Relaxed surfaces of NiTiCu2O4 (P2/c)

Miller indices refer to the conventional cell with roughly a = 6.0 Å, b = 6.0 Å, c = 5.2 Å, beta = 106.9°. A slab's termination, or an adsorbate's site, needn't be the most stable one. Unless it was free, the lattice is the bulk crystal's, which may come from another functional.

A (001) slab with CO added as an adsorbate (CCu16Ni8O33Ti8), relaxed in r2SCAN+U with the first 18 atoms held:
66
Lattice="8.5083 0 0 -0.0208 8.5083 0 0 0 23.2572" pbc="T T F"
O 5.979 2.632 6.181
O 1.712 6.885 6.177
O 8.143 0.665 6.255
O 3.878 4.921 6.254
Cu 0.822 1.944 6.742
Ni 4.089 2.978 6.711
Cu 5.066 6.196 6.746
Ni 8.332 7.229 6.712
Ti 6.432 0.961 6.836
Cu 7.219 3.856 6.788
Ti 2.166 5.215 6.837
Cu 2.953 8.107 6.788
O 2.07 3.237 7.015
O 6.313 7.49 7.018
O 4.246 0.897 7.178
O 8.491 5.153 7.181
O 6.432 1.191 8.692
O 2.168 5.445 8.692
O 4.353 3.152 8.7
O 0.089 7.411 8.703
Ti 4.311 1.236 9.069
Ni 2.375 3.434 9.113
Ti 0.046 5.507 9.068
Ni 6.612 7.689 9.121
Cu 1.303 0.191 9.171
Cu 7.693 2.426 9.196
Cu 5.551 4.437 9.168
Cu 3.432 6.679 9.197
O 2.534 1.457 9.623
O 6.777 5.708 9.622
O 0.413 3.683 9.716
O 4.656 7.937 9.719
O 4.845 1.6 11.04
O 0.577 5.851 11.043
O 2.718 3.827 11.137
O 6.967 8.081 11.143
Cu 8.255 0.819 11.519
Cu 6.054 2.9 11.465
Cu 1.81 7.107 11.55
Ni 2.887 1.847 11.641
Cu 3.947 5.095 11.58
Ni 7.122 6.098 11.647
Ti 0.936 4.026 11.68
Ti 5.193 8.299 11.719
O 0.905 2.115 12.035
O 7.322 4.08 12.052
O 5.142 6.378 12.052
O 3.065 8.343 12.07
O 5.269 0.142 13.569
O 0.98 4.357 13.582
O 7.407 6.274 13.745
O 3.157 2.036 13.756
Ti 3.095 0.058 13.921
Ti 7.32 4.264 13.913
Ni 1.134 2.274 14.026
Cu 4.364 3.356 14.043
Cu 2.269 5.649 13.976
Ni 5.395 6.535 14.038
Cu 0.145 7.556 14.047
O 1.366 0.33 14.496
O 7.723 2.579 14.505
O 5.61 4.583 14.491
O 3.506 6.886 14.576
Cu 6.714 0.935 14.751
C 6.877 0.071 16.327
O 7.035 8.053 17.32

A (001) slab with CO added as an adsorbate (CCu16Ni8O33Ti8), relaxed in r2SCAN+U with the first 18 atoms held:
66
Lattice="8.5083 0 0 -0.0208 8.5083 0 0 0 23.2572" pbc="T T F"
O 5.979 2.632 6.181
O 1.712 6.885 6.177
O 8.143 0.665 6.255
O 3.878 4.921 6.254
Cu 0.822 1.944 6.742
Ni 4.089 2.978 6.711
Cu 5.066 6.196 6.746
Ni 8.332 7.229 6.712
Ti 6.432 0.961 6.836
Cu 7.219 3.856 6.788
Ti 2.166 5.215 6.837
Cu 2.953 8.107 6.788
O 2.07 3.237 7.015
O 6.313 7.49 7.018
O 4.246 0.897 7.178
O 8.491 5.153 7.181
O 6.432 1.191 8.692
O 2.168 5.445 8.692
O 4.357 3.157 8.701
O 0.087 7.408 8.701
Ti 4.315 1.248 9.067
Ni 2.374 3.435 9.114
Ti 0.039 5.5 9.07
Ni 6.614 7.688 9.121
Cu 1.305 0.187 9.166
Cu 7.695 2.425 9.2
Cu 5.552 4.443 9.176
Cu 3.432 6.681 9.191
O 2.534 1.456 9.617
O 6.777 5.712 9.639
O 0.413 3.685 9.716
O 4.657 7.939 9.715
O 4.839 1.602 11.047
O 0.58 5.853 11.039
O 2.726 3.817 11.136
O 6.959 8.085 11.14
Cu 8.187 0.881 11.514
Cu 1.86 7.082 11.463
Ni 2.872 1.834 11.634
Cu 6.07 2.865 11.55
Cu 3.953 5.09 11.583
Ti 0.95 4.041 11.693
Ni 7.143 6.124 11.667
Ti 5.176 8.287 11.703
O 0.888 2.129 12.025
O 3.062 8.332 12.041
O 7.323 4.107 12.074
O 5.152 6.374 12.058
O 5.256 0.111 13.576
O 1.007 4.344 13.581
O 3.117 1.985 13.779
O 7.437 6.293 13.796
Ti 2.976 0.022 13.903
Ti 7.315 4.349 13.923
Cu 6.489 1.428 14.009
Ni 1.101 2.236 14.016
Cu 4.364 3.292 14.04
Cu 2.321 5.583 13.973
Ni 5.379 6.529 14.047
O 1.232 0.201 14.317
O 5.577 4.572 14.47
O 7.75 2.65 14.584
O 3.483 6.879 14.564
Cu 8.048 7.821 14.828
C 7.32 8.412 16.35
O 6.899 0.316 17.316
